Relaxed structures from a DFT study of interstitial H near the interface of SiO2 on the polar faces of 4H-SiC

They can include metastable forms and reference structures, such as a clean host or a free molecule. Learned potentials proposed many of the starting structures, and made any amorphous part.

A periodic cell (C91H9O63Si120, charge +1), relaxed in r2SCAN:
283
Lattice="11.0972 0 0 -0.4268 11.089 0 -0.8096 0.6209 25.9901" pbc="T T T"
C 4.062 4.631 0.497
C 4.932 1.629 0.641
C 3.172 7.625 0.622
C 7.958 1.039 0.73
C 0.972 5.299 0.721
C 6.159 6.861 0.696
C 8.278 9.023 0.702
C 10.85 0.11 0.757
C 1.885 2.38 0.753
C 10.012 3.049 0.775
C 7.032 3.888 0.773
C 9.183 6.064 0.81
C 0.184 8.287 0.797
C 5.303 9.814 0.78
C 2.316 10.558 0.751
Si 3.625 2.895 1.228
Si 2.754 5.851 1.162
Si 6.595 2.173 1.343
Si 5.739 5.128 1.29
Si 4.878 8.084 1.33
Si 1.896 8.817 1.337
Si 7.033 10.319 1.265
Si 1.458 0.66 1.373
Si 0.604 3.577 1.376
Si 8.737 4.316 1.385
Si -0.225 6.584 1.429
Si 7.854 7.318 1.35
Si 9.985 9.498 1.374
Si 4.032 11.04 1.357
Si 9.631 1.363 1.488
C 2.751 5.844 3.12
C 6.593 2.152 3.231
C 3.62 2.899 3.157
C 5.728 5.112 3.191
C 7.875 7.319 3.232
C 4.878 8.072 3.214
C 1.905 8.806 3.227
C 7.034 10.312 3.187
C 4.034 11.036 3.237
C 1.468 0.669 3.255
C 9.601 1.389 3.324
C 0.618 3.61 3.256
C 8.735 4.357 3.258
C -0.222 6.572 3.284
C 10.001 9.522 3.256
Si 5.309 3.388 3.837
Si 2.34 4.127 3.814
Si 4.448 6.342 3.818
Si 1.497 7.073 3.845
Si 6.591 8.572 3.832
Si 6.171 0.43 3.855
Si 3.184 1.18 3.85
Si 0.209 1.897 3.913
Si 8.298 2.634 3.884
Si 10.445 4.845 3.886
Si 7.438 5.595 3.85
Si 9.582 7.805 3.884
Si 3.606 9.307 3.86
Si 0.619 10.027 3.875
Si 8.726 10.752 3.893
C 5.313 3.385 5.741
C 2.343 4.129 5.73
C 7.442 5.6 5.745
C 4.453 6.347 5.726
C 1.493 7.077 5.745
C 6.59 8.569 5.735
C 6.17 0.421 5.751
C 3.184 1.177 5.756
C 0.201 1.901 5.791
C 8.297 2.636 5.768
C 10.443 4.854 5.768
C 9.585 7.811 5.769
C 3.607 9.307 5.757
C 0.622 10.033 5.773
C 8.724 10.759 5.777
Si 1.481 0.673 6.398
Si 9.579 1.4 6.382
Si 6.586 2.143 6.373
Si 3.612 2.898 6.38
Si 0.64 3.633 6.376
Si 8.728 4.366 6.37
Si 5.729 5.116 6.357
Si 2.762 5.848 6.377
Si -0.216 6.583 6.369
Si 7.864 7.332 6.36
Si 4.885 8.071 6.367
Si 1.907 8.802 6.385
Si 10.011 9.536 6.396
Si 7.015 10.282 6.391
Si 4.037 11.03 6.385
C 5.726 5.121 8.246
C 7.862 7.341 8.242
C 1.479 0.678 8.292
C 9.578 1.4 8.259
C 6.582 2.136 8.261
C 3.613 2.894 8.285
C 0.644 3.636 8.259
C 8.731 4.368 8.252
C 2.76 5.85 8.281
C -0.213 6.59 8.251
C 4.887 8.072 8.268
C 1.907 8.805 8.281
C 10.012 9.543 8.286
C 7.015 10.288 8.289
C 4.034 11.028 8.287
Si 10.039 3.117 8.85
Si 6.993 3.869 8.836
Si 9.161 6.125 8.83
Si 7.875 0.928 8.912
Si 4.882 1.661 8.933
Si 1.91 2.409 8.921
Si 4.034 4.617 8.915
Si 1.053 5.355 8.909
Si 6.164 6.84 8.889
Si 3.189 7.575 8.915
Si 0.199 8.31 8.902
Si 8.297 9.055 8.904
Si 5.309 9.793 8.918
Si 2.33 10.531 8.913
Si -0.663 11.275 8.907
C 10.049 3.109 10.717
C 6.984 3.864 10.692
C 9.159 6.135 10.687
C 7.878 0.936 10.83
C 1.907 2.419 10.834
C 4.038 4.621 10.83
C 1.052 5.354 10.824
C 6.166 6.842 10.796
C 3.193 7.579 10.83
C 0.196 8.307 10.801
C 8.296 9.057 10.809
C 5.311 9.796 10.831
C 2.325 10.534 10.807
C -0.668 11.286 10.807
C 4.879 1.661 10.868
Si 8.731 4.368 11.109
Si 1.472 0.687 11.414
Si 6.605 2.181 11.442
Si 5.769 5.104 11.396
Si -0.256 6.572 11.398
Si 7.878 7.314 11.399
Si 1.899 8.811 11.426
Si 10.016 9.555 11.401
Si 7.022 10.295 11.438
Si 9.588 1.44 11.451
Si 3.6 2.912 11.497
Si 0.603 3.632 11.456
Si 2.764 5.854 11.457
Si 4.901 8.073 11.464
Si 4.017 11.009 11.472
C 8.736 4.357 12.837
C 1.477 0.689 13.279
C 5.813 5.094 13.286
C -0.285 6.543 13.305
C 7.895 7.292 13.321
C 1.882 8.809 13.312
C 10.019 9.57 13.281
C 7.023 10.303 13.345
C 9.586 1.469 13.441
C 6.618 2.2 13.38
C 0.563 3.637 13.415
C 2.782 5.871 13.371
C 4.92 8.071 13.424
C 4.014 10.991 13.401
C 3.582 2.931 13.468
Si 7.633 5.448 13.819
Si 9.603 7.823 13.848
Si 6.159 0.46 13.922
Si 8.357 2.894 13.887
Si 10.196 4.803 13.861
Si 4.55 6.311 13.931
Si 1.419 7.082 13.904
Si 0.623 10.059 13.899
Si 8.741 10.799 13.934
Si 3.162 1.161 13.969
Si 0.228 1.889 14.004
Si 5.341 3.427 13.97
Si 2.245 4.202 14.042
Si 6.657 8.557 13.963
Si 3.557 9.228 14.045
C 8.718 4.415 15.165
H 1.248 7.164 15.349
O 9.545 7.935 15.493
O 6.009 0.504 15.553
O 2.971 1.038 15.611
O 5.493 3.624 15.617
O 4.789 6.187 15.568
O 0.681 10.222 15.552
O 8.766 10.541 15.581
O 0.435 1.672 15.672
O 1.987 4.468 15.664
O 6.98 8.675 15.655
O 3.381 8.948 15.691
Si 8.562 9.03 16.143
Si 1.54 0.56 16.235
H 8.701 4.452 16.251
Si 5.169 4.929 16.528
H 6.291 9.678 16.649
Si 6.169 0.788 17.098
H 10.397 1.759 17.105
Si 2.373 5.122 17.098
O 2.399 6.739 17.086
Si 3.027 8.227 17.119
O 7.426 1.723 17.355
O 3.864 4.59 17.423
O 6.041 10.184 17.513
O 6.262 5.315 17.653
O 8.744 8.965 17.721
O 1.235 11.512 17.84
O 4.878 1.269 17.909
O 9.992 1.497 17.946
O 4.454 8.111 17.905
O 2.037 9.092 18.053
O 1.461 4.586 18.321
Si 8.6 2.123 18.415
O 8.693 3.743 18.532
O 8.942 6.462 18.695
Si 5.548 8.979 18.659
Si 1.47 10.322 18.943
Si 8.412 7.969 18.954
O 6.782 8.048 19.052
Si 4.517 2.219 19.21
O 2.964 2.624 19.222
Si 5.877 5.025 19.241
O 5.516 3.452 19.321
Si 8.692 5.057 19.491
Si 1.847 3.709 19.643
H 4.809 5.881 19.747
O 0.062 10.035 19.665
O 8.139 1.391 19.782
O 5.027 9.865 19.846
O 7.213 5.222 20.132
O 0.503 2.986 20.185
O 2.544 10.608 20.151
O 9.054 8.581 20.281
O 4.831 1.298 20.486
O 9.792 4.859 20.643
Si 4.056 10.833 20.71
Si -0.998 9.688 20.839
O 2.42 4.638 20.867
Si 8.656 1.142 21.298
Si -0.528 3.59 21.3
O 9.248 10.971 21.329
O 9.497 2.467 21.71
O 1.052 6.683 21.752
O -0.214 9.014 22.077
O 7.334 0.908 22.213
Si 1.649 5.233 22.179
O 4.555 10.585 22.221
O 0.406 4.2 22.492
Si 0.203 7.623 22.767
Si 5.619 11.491 23.087
O 9.967 6.791 23.199
O 2.538 5.486 23.502
O 5.182 1.531 23.809
O 1.157 7.904 24.046
O 8.833 4.457 24.089
O 4.138 3.694 24.221
O 9.751 2.025 24.305
O 5.08 5.993 24.302
O 3.943 8.19 24.264
O 6.681 8.243 24.272
O 2.382 10.119 24.323
O 8.71 10.369 24.327
O 6.164 10.646 24.329
O -0.004 11.238 24.324
O 2.608 1.592 24.364
Si 9.587 5.874 24.472
Si 3.689 5.167 24.606
Si 4.068 2.199 24.749
Si 5.323 7.513 24.82
Si 2.448 8.565 24.767
Si 7.325 9.659 24.844
Si 1.494 11.321 24.901
Si 9.63 11.624 24.885
Si 8.791 3.12 25.04
O 7.432 2.145 25.317
O -0.093 5.665 25.28
O 8.546 6.762 25.35
H 0.993 3.013 25.648
H 6.255 4.497 25.668
H -0.646 8.863 25.692
H 4.458 10.445 25.678

A periodic cell (C91H9O63Si120, charge +1), relaxed in r2SCAN:
283
Lattice="11.0972 0 0 -0.4268 11.089 0 -0.8096 0.6209 25.9901" pbc="T T T"
C 4.061 4.636 0.497
C 4.931 1.634 0.64
C 3.171 7.626 0.621
C 7.959 1.041 0.728
C 1.885 2.383 0.75
C 0.971 5.301 0.718
C 6.158 6.864 0.693
C 8.277 9.027 0.696
C 2.316 10.56 0.748
C 10.849 0.113 0.753
C 10.012 3.052 0.775
C 7.032 3.89 0.769
C 9.183 6.067 0.806
C 0.183 8.289 0.794
C 5.302 9.816 0.776
Si 3.624 2.899 1.224
Si 2.753 5.854 1.16
Si 6.594 2.176 1.339
Si 5.738 5.13 1.285
Si 7.853 7.321 1.344
Si 4.877 8.086 1.325
Si 1.895 8.819 1.333
Si 7.032 10.321 1.26
Si 1.458 0.662 1.368
Si 0.604 3.579 1.372
Si 8.736 4.318 1.38
Si -0.226 6.586 1.425
Si 9.983 9.5 1.368
Si 4.032 11.043 1.352
Si 9.632 1.365 1.484
C 2.749 5.844 3.118
C 6.592 2.152 3.228
C 3.618 2.9 3.155
C 5.727 5.113 3.188
C 7.874 7.32 3.228
C 4.877 8.073 3.211
C 1.903 8.806 3.224
C 7.032 10.313 3.184
C 4.032 11.037 3.234
C 1.467 0.67 3.251
C 9.6 1.389 3.322
C 0.617 3.61 3.254
C 8.734 4.357 3.255
C -0.223 6.573 3.281
C 9.999 9.522 3.252
Si 3.182 1.18 3.846
Si 5.308 3.388 3.832
Si 2.338 4.127 3.81
Si 7.436 5.595 3.845
Si 4.446 6.342 3.814
Si 1.495 7.073 3.841
Si 6.59 8.572 3.827
Si 6.169 0.43 3.85
Si 0.208 1.897 3.91
Si 8.296 2.634 3.88
Si 10.443 4.845 3.882
Si 9.581 7.805 3.879
Si 3.605 9.308 3.855
Si 0.617 10.028 3.87
Si 8.725 10.752 3.888
C 6.167 0.42 5.748
C 5.31 3.383 5.738
C 2.34 4.128 5.728
C 7.439 5.598 5.742
C 4.451 6.345 5.723
C 1.49 7.076 5.742
C 6.588 8.568 5.732
C 3.181 1.176 5.753
C 0.198 1.9 5.788
C 8.295 2.635 5.765
C 10.44 4.852 5.765
C 9.582 7.81 5.766
C 3.605 9.306 5.754
C 0.619 10.033 5.769
C 8.722 10.758 5.773
Si 1.479 0.672 6.394
Si 9.577 1.399 6.378
Si 6.583 2.141 6.368
Si 3.61 2.896 6.377
Si 0.637 3.632 6.373
Si 8.725 4.364 6.366
Si 5.727 5.113 6.352
Si 2.759 5.847 6.373
Si -0.219 6.581 6.364
Si 7.862 7.33 6.354
Si 4.882 8.069 6.361
Si 1.904 8.801 6.38
Si 10.008 9.535 6.39
Si 7.013 10.281 6.385
Si 4.034 11.029 6.38
C 5.723 5.116 8.243
C -0.217 6.587 8.248
C 7.859 7.337 8.238
C 1.475 0.676 8.29
C 9.574 1.398 8.257
C 6.578 2.133 8.258
C 3.61 2.891 8.283
C 0.641 3.634 8.258
C 8.728 4.364 8.25
C 2.755 5.847 8.278
C 4.883 8.069 8.264
C 1.903 8.803 8.277
C 10.008 9.541 8.282
C 7.012 10.286 8.285
C 4.031 11.027 8.283
Si 10.036 3.113 8.847
Si 6.989 3.864 8.834
Si 9.158 6.12 8.825
Si 7.871 0.925 8.907
Si 4.879 1.658 8.931
Si 1.906 2.407 8.919
Si 4.029 4.614 8.912
Si 1.049 5.352 8.906
Si 6.16 6.836 8.88
Si 3.183 7.571 8.908
Si 0.195 8.307 8.897
Si 8.294 9.052 8.895
Si 5.305 9.791 8.911
Si 2.327 10.529 8.909
Si -0.667 11.272 8.903
C 10.046 3.104 10.716
C 6.98 3.856 10.691
C 9.156 6.127 10.684
C 7.874 0.932 10.828
C 1.902 2.416 10.833
C 4.032 4.616 10.827
C 1.047 5.35 10.824
C 6.161 6.836 10.788
C 3.184 7.574 10.823
C 0.19 8.303 10.797
C 8.293 9.052 10.802
C 5.305 9.792 10.825
C 2.322 10.531 10.805
C -0.672 11.281 10.804
C 4.875 1.658 10.868
Si 8.726 4.36 11.108
Si 1.468 0.683 11.411
Si 9.585 1.435 11.449
Si 6.599 2.172 11.448
Si 5.764 5.096 11.389
Si -0.26 6.568 11.398
Si 7.875 7.306 11.381
Si 4.89 8.067 11.442
Si 1.892 8.808 11.421
Si 10.012 9.55 11.396
Si 7.018 10.291 11.423
Si 3.595 2.908 11.499
Si 0.599 3.628 11.457
Si 2.759 5.849 11.456
Si 4.014 11.007 11.472
C 8.731 4.347 12.836
C 1.471 0.684 13.275
C 5.808 5.086 13.276
C -0.293 6.541 13.31
C 7.891 7.281 13.314
C 1.873 8.804 13.305
C 10.012 9.565 13.281
C 7.02 10.29 13.335
C 9.58 1.462 13.441
C 6.613 2.184 13.393
C 0.558 3.634 13.419
C 2.777 5.867 13.37
C 4.906 8.062 13.405
C 4.013 10.988 13.401
C 3.576 2.927 13.47
Si 7.624 5.431 13.816
Si 9.595 7.822 13.843
Si 8.349 2.886 13.893
Si 10.189 4.797 13.864
Si 4.546 6.299 13.929
Si 1.416 7.08 13.908
Si 6.64 8.54 13.861
Si 0.619 10.056 13.896
Si 8.735 10.793 13.925
Si 6.154 0.444 13.954
Si 3.156 1.156 13.969
Si 0.225 1.884 14.005
Si 5.337 3.419 13.972
Si 3.545 9.231 14.037
Si 2.24 4.201 14.052
C 8.711 4.412 15.165
H 1.249 7.162 15.355
O 9.505 7.932 15.492
O 0.658 10.216 15.55
O 6.063 0.387 15.578
O 2.96 1.021 15.604
O 5.501 3.631 15.607
O 4.81 6.188 15.56
O 8.739 10.54 15.58
O 0.433 1.667 15.668
O 1.988 4.484 15.669
O 6.97 8.617 15.666
O 3.37 8.948 15.668
Si 1.532 0.552 16.238
Si 8.62 9.061 16.197
H 6.323 9.168 16.165
H 8.688 4.449 16.251
Si 5.184 4.928 16.529
Si 6.213 0.71 17.144
H 10.409 1.776 17.12
Si 2.39 5.135 17.107
O 2.433 6.754 17.094
Si 3.079 8.241 17.124
O 7.434 1.739 17.323
O 3.878 4.588 17.414
O 6.278 5.308 17.651
O 6.095 10.288 17.74
O 4.877 1.35 17.794
O 4.545 8.148 17.811
O 8.784 8.968 17.757
O 1.221 11.505 17.838
O 9.995 1.495 17.949
O 2.104 9.115 18.072
O 1.491 4.585 18.331
Si 8.593 2.127 18.394
O 8.709 3.751 18.508
O 8.951 6.467 18.695
Si 5.573 9.038 18.671
Si 8.407 7.963 18.986
Si 1.478 10.327 18.954
O 6.792 8.058 19.061
Si 4.552 2.199 19.154
O 2.997 2.61 19.249
Si 5.89 5.02 19.244
O 5.522 3.452 19.338
Si 8.706 5.052 19.48
O 0.06 10.001 19.646
Si 1.881 3.701 19.653
H 4.827 5.888 19.74
O 8.14 1.417 19.775
O 4.878 9.625 19.97
O 7.231 5.215 20.129
O 0.533 2.979 20.188
O 2.504 10.665 20.182
O 9.063 8.563 20.311
O 4.937 1.2 20.354
O 9.812 4.851 20.626
Si 4.045 10.79 20.708
Si -0.992 9.686 20.838
O 2.437 4.645 20.874
Si 8.662 1.151 21.283
Si -0.509 3.586 21.291
O 9.252 10.975 21.307
O 9.517 2.466 21.708
O 1.052 6.692 21.747
O -0.204 9.03 22.085
O 7.345 0.917 22.211
Si 1.654 5.243 22.174
O 4.521 10.65 22.243
O 0.414 4.207 22.488
Si 0.205 7.63 22.763
Si 5.623 11.519 23.084
O 9.967 6.797 23.195
O 2.535 5.508 23.502
O 5.217 1.572 23.827
O 1.153 7.902 24.049
O 8.833 4.462 24.089
O 4.112 3.702 24.218
O 9.759 2.033 24.304
O 5.082 5.993 24.304
O 3.941 8.187 24.263
O 6.68 8.248 24.27
O 2.38 10.114 24.322
O 8.71 10.375 24.324
O 6.163 10.654 24.32
O -0.002 11.243 24.322
O 2.622 1.584 24.357
Si 9.588 5.879 24.466
Si 3.683 5.177 24.604
Si 4.072 2.207 24.747
Si 5.324 7.515 24.815
Si 2.446 8.562 24.764
Si 7.322 9.667 24.836
Si 1.497 11.32 24.895
Si 9.631 11.628 24.879
Si 8.796 3.124 25.037
O 7.443 2.143 25.318
O -0.094 5.665 25.278
O 8.547 6.767 25.347
H 0.993 3.015 25.644
H 6.254 4.499 25.665
H -0.647 8.864 25.689
H 4.458 10.446 25.673

A periodic cell (C91H9O63Si120, net moment 1 μB), relaxed in r2SCAN:
283
Lattice="11.0972 0 0 -0.4268 11.089 0 -0.8096 0.6209 25.9901" pbc="T T T"
C 4.061 4.631 0.5
C 4.93 1.631 0.632
C 3.168 7.621 0.616
C 10.849 0.107 0.749
C 7.96 1.036 0.722
C 1.885 2.378 0.747
C 0.969 5.299 0.717
C 6.156 6.859 0.689
C 8.271 9.025 0.682
C 2.315 10.555 0.745
C 10.012 3.048 0.773
C 7.032 3.885 0.766
C 9.178 6.062 0.809
C 0.18 8.284 0.79
C 5.303 9.811 0.769
Si 3.624 2.893 1.224
Si 2.752 5.849 1.161
Si 6.595 2.17 1.334
Si 5.738 5.125 1.286
Si 7.851 7.319 1.341
Si 4.876 8.081 1.321
Si 1.892 8.813 1.331
Si 7.032 10.316 1.26
Si 4.032 11.038 1.347
Si 1.458 0.656 1.367
Si 0.604 3.574 1.371
Si 8.736 4.312 1.382
Si -0.228 6.581 1.426
Si 9.98 9.495 1.362
Si 9.632 1.36 1.482
C 2.749 5.837 3.116
C 1.468 0.661 3.248
C 6.594 2.143 3.222
C 3.619 2.891 3.152
C 0.618 3.602 3.25
C 5.728 5.105 3.185
C 7.874 7.314 3.224
C 4.877 8.065 3.205
C 1.903 8.798 3.22
C 9.998 9.514 3.246
C 7.034 10.304 3.18
C 4.034 11.028 3.228
C 9.602 1.38 3.317
C 8.735 4.348 3.254
C -0.223 6.565 3.278
Si 6.17 0.421 3.849
Si 3.184 1.17 3.846
Si 5.31 3.379 3.832
Si 2.34 4.118 3.811
Si 7.438 5.588 3.845
Si 4.448 6.334 3.814
Si 1.495 7.065 3.841
Si 6.59 8.563 3.828
Si 0.21 1.888 3.909
Si 8.298 2.624 3.879
Si 10.445 4.837 3.881
Si 9.58 7.797 3.879
Si 3.605 9.298 3.853
Si 0.617 10.018 3.869
Si 8.726 10.743 3.888
C 6.17 0.407 5.743
C 3.185 1.162 5.749
C 5.314 3.371 5.733
C 2.344 4.116 5.724
C 7.443 5.587 5.737
C 4.454 6.334 5.719
C 1.492 7.065 5.738
C 6.589 8.555 5.728
C 3.607 9.292 5.748
C 0.202 1.888 5.785
C 8.298 2.622 5.76
C 10.445 4.841 5.76
C 9.584 7.798 5.763
C 0.621 10.019 5.766
C 8.724 10.745 5.77
Si 1.483 0.658 6.396
Si 9.581 1.386 6.379
Si 6.587 2.127 6.37
Si 3.614 2.883 6.378
Si 0.641 3.62 6.374
Si 8.73 4.352 6.363
Si 5.73 5.102 6.353
Si 2.762 5.835 6.373
Si -0.216 6.569 6.366
Si 7.865 7.318 6.359
Si 4.884 8.056 6.366
Si 1.907 8.788 6.383
Si 10.01 9.522 6.394
Si 7.015 10.267 6.389
Si 4.037 11.013 6.38
C 8.735 4.35 8.238
C 5.728 5.103 8.236
C -0.211 6.573 8.245
C 7.863 7.324 8.237
C 1.482 0.658 8.286
C 9.581 1.382 8.251
C 6.584 2.116 8.252
C 3.616 2.875 8.277
C 0.646 3.619 8.253
C 2.759 5.834 8.27
C 4.887 8.052 8.264
C 1.908 8.786 8.277
C 10.012 9.525 8.281
C 7.014 10.268 8.281
C 4.036 11.003 8.274
Si 10.041 3.098 8.847
Si 6.998 3.851 8.827
Si 9.163 6.105 8.827
Si 7.878 0.905 8.911
Si 4.883 1.632 8.927
Si 1.912 2.39 8.922
Si 4.033 4.601 8.91
Si 1.055 5.337 8.909
Si 6.165 6.82 8.892
Si 3.19 7.554 8.917
Si 0.2 8.292 8.903
Si 8.296 9.038 8.907
Si 5.31 9.77 8.922
Si 2.335 10.511 8.914
Si -0.661 11.256 8.905
C 10.054 3.087 10.711
C 6.999 3.845 10.673
C 9.164 6.112 10.678
C 7.881 0.912 10.815
C 4.881 1.611 10.844
C 1.918 2.399 10.823
C 4.032 4.611 10.812
C 1.053 5.333 10.824
C 6.168 6.812 10.79
C 3.194 7.555 10.831
C 0.197 8.286 10.797
C 8.295 9.038 10.808
C 5.313 9.763 10.836
C 2.331 10.509 10.808
C -0.663 11.263 10.799
Si 8.736 4.347 11.107
Si 1.48 0.668 11.407
Si 9.588 1.414 11.445
Si 6.592 2.172 11.426
Si 5.77 5.054 11.396
Si -0.257 6.552 11.402
Si 7.88 7.288 11.396
Si 1.901 8.788 11.428
Si 10.015 9.534 11.403
Si 7.019 10.279 11.448
Si 3.64 2.893 11.495
Si 0.613 3.606 11.453
Si 2.766 5.829 11.461
Si 4.905 8.035 11.474
Si 4.027 10.978 11.479
C 8.743 4.338 12.835
C 1.478 0.657 13.269
C 6.673 2.153 13.346
C 5.843 5.099 13.298
C -0.283 6.526 13.309
C 7.905 7.267 13.3
C 1.886 8.782 13.311
C 10.017 9.548 13.278
C 9.595 1.44 13.427
C 0.564 3.612 13.411
C 2.789 5.835 13.383
C 4.921 8.025 13.438
C 7.014 10.281 13.361
C 4.03 10.963 13.425
C 3.535 2.889 13.47
Si 5.325 3.369 13.562
Si 7.65 5.434 13.826
Si 8.378 2.868 13.879
Si 10.204 4.784 13.857
Si 1.423 7.057 13.908
Si 9.598 7.808 13.863
Si 0.62 10.03 13.895
Si 8.735 10.773 13.943
Si 6.173 0.461 13.961
Si 3.153 1.12 13.968
Si 0.232 1.859 13.991
Si 4.561 6.261 13.957
Si 6.662 8.518 13.973
Si 2.237 4.168 14.055
Si 3.562 9.187 14.061
C 8.737 4.397 15.163
H 1.246 7.135 15.351
O 9.523 7.94 15.5
O 0.678 10.194 15.545
O 6.036 0.743 15.592
O 2.965 1.002 15.606
O 4.819 6.014 15.583
O 6.968 8.59 15.619
O 8.74 10.517 15.579
O 0.433 1.642 15.657
O 1.997 4.416 15.682
O 3.362 8.877 15.69
O 5.624 3.445 15.829
Si 1.532 0.53 16.231
H 8.734 4.436 16.25
Si 8.485 9.01 16.152
Si 5.977 1.986 16.623
Si 5.191 4.848 16.633
H 5.968 10.134 16.877
H 10.324 1.714 17.014
Si 2.363 5.071 17.123
O 2.362 6.685 17.09
Si 3.036 8.164 17.136
O 7.407 2.175 17.292
O 3.853 4.539 17.474
O 4.794 1.837 17.686
O 8.703 8.956 17.726
O 6.262 5.223 17.775
O 5.957 10.191 17.837
O 1.227 11.487 17.833
O 9.909 1.486 17.859
O 4.462 7.962 17.869
O 2.059 9.063 18.061
O 1.47 4.51 18.349
Si 8.604 2.249 18.375
O 8.89 3.836 18.594
Si 5.519 8.875 18.673
O 9.01 6.516 18.76
Si 1.468 10.296 18.937
Si 8.37 7.99 18.974
O 6.758 7.913 19.08
Si 4.527 2.284 19.219
O 2.957 2.575 19.438
Si 5.904 5.063 19.396
O 5.423 3.541 19.647
Si 8.773 5.124 19.559
O 0.049 10.007 19.645
O 8.132 1.519 19.739
Si 1.839 3.696 19.717
H 4.891 6.004 19.857
O 4.853 9.433 20.022
O 5.024 1.057 20.117
O 2.514 10.62 20.149
O 7.292 5.22 20.207
O 0.482 2.999 20.261
O 8.976 8.659 20.299
Si 4.078 10.71 20.617
O 9.848 4.953 20.743
Si 10.062 9.736 20.816
O 2.388 4.692 20.899
Si 8.637 1.218 21.244
O 9.255 11.063 21.275
Si -0.536 3.636 21.365
O 9.451 2.538 21.739
O 1.022 6.728 21.773
O -0.271 9.06 22.077
O 7.323 0.953 22.171
Si 1.627 5.284 22.21
O 4.504 10.708 22.18
O 0.412 4.229 22.564
Si 0.162 7.675 22.765
Si 5.609 11.537 23.042
O 9.938 6.827 23.21
O 2.528 5.56 23.524
O 5.213 1.582 23.819
O 8.835 4.462 24.088
O 1.116 7.954 24.05
O 4.075 3.704 24.204
O 9.775 2.035 24.307
O 5.085 5.983 24.308
O 3.929 8.171 24.258
O 6.67 8.248 24.265
O 2.402 10.121 24.328
O 8.701 10.382 24.315
O 6.154 10.653 24.267
O -0.002 11.226 24.322
O 2.612 1.583 24.355
Si 9.58 5.884 24.467
Si 3.676 5.184 24.609
Si 4.064 2.209 24.738
Si 5.318 7.51 24.812
Si 2.438 8.564 24.759
Si 7.307 9.676 24.817
Si 1.498 11.315 24.893
Si 9.632 11.625 24.874
Si 8.801 3.122 25.035
O 7.451 2.134 25.312
O -0.099 5.675 25.275
O 8.529 6.756 25.35
H 0.994 3.009 25.642
H 6.256 4.496 25.662
H -0.648 8.856 25.685
H 4.463 10.443 25.666
